Relaxed surfaces of TaTi3N8Li8 (P-3m1)

Miller indices refer to the conventional cell with roughly a = 6.3 Å, c = 5.3 Å. A slab's termination, or an adsorbate's site, needn't be the most stable one. Unless it was free, the lattice is the bulk crystal's, which may come from another functional.

A (0001) slab (16 Li, 16 N, 2 Ta and 6 Ti atoms), relaxed in r2SCAN:
40
Lattice="6.1579 0 0 -3.079 5.3329 0 0 0 24.3577" pbc="T T F"
Li 1.566 0.904 7.364
Li 4.592 0.904 7.364
Li 3.079 3.524 7.364
Li 0 3.555 7.392
N 0 1.771 8.331
N -1.545 4.447 8.331
N 1.545 4.447 8.331
N 3.079 1.778 8.357
Ta 0 0 9.458
Ti -1.539 2.667 9.461
Ti 1.539 2.667 9.461
Ti 0 5.332 9.461
N 1.532 0.885 10.644
N 4.625 0.885 10.644
N 0 3.555 10.619
N 3.079 3.563 10.644
Li 0 1.804 11.493
Li 3.079 1.778 11.451
Li -1.517 4.431 11.493
Li 1.517 4.431 11.493
Li 1.562 0.902 12.864
Li 4.595 0.902 12.864
Li 3.079 3.529 12.864
Li 0 3.555 12.907
N 0 1.77 13.714
N 3.079 1.778 13.739
N -1.547 4.448 13.714
N 1.547 4.448 13.714
Ta 0 0 14.9
Ti 3.079 0.001 14.897
Ti 1.54 2.666 14.897
Ti 4.618 2.666 14.897
N 1.534 0.886 16.027
N 4.624 0.886 16.027
N 0 3.555 16
N 3.079 3.562 16.027
Li 0 1.809 16.994
Li 3.079 1.778 16.966
Li -1.513 4.429 16.994
Li 1.513 4.429 16.994
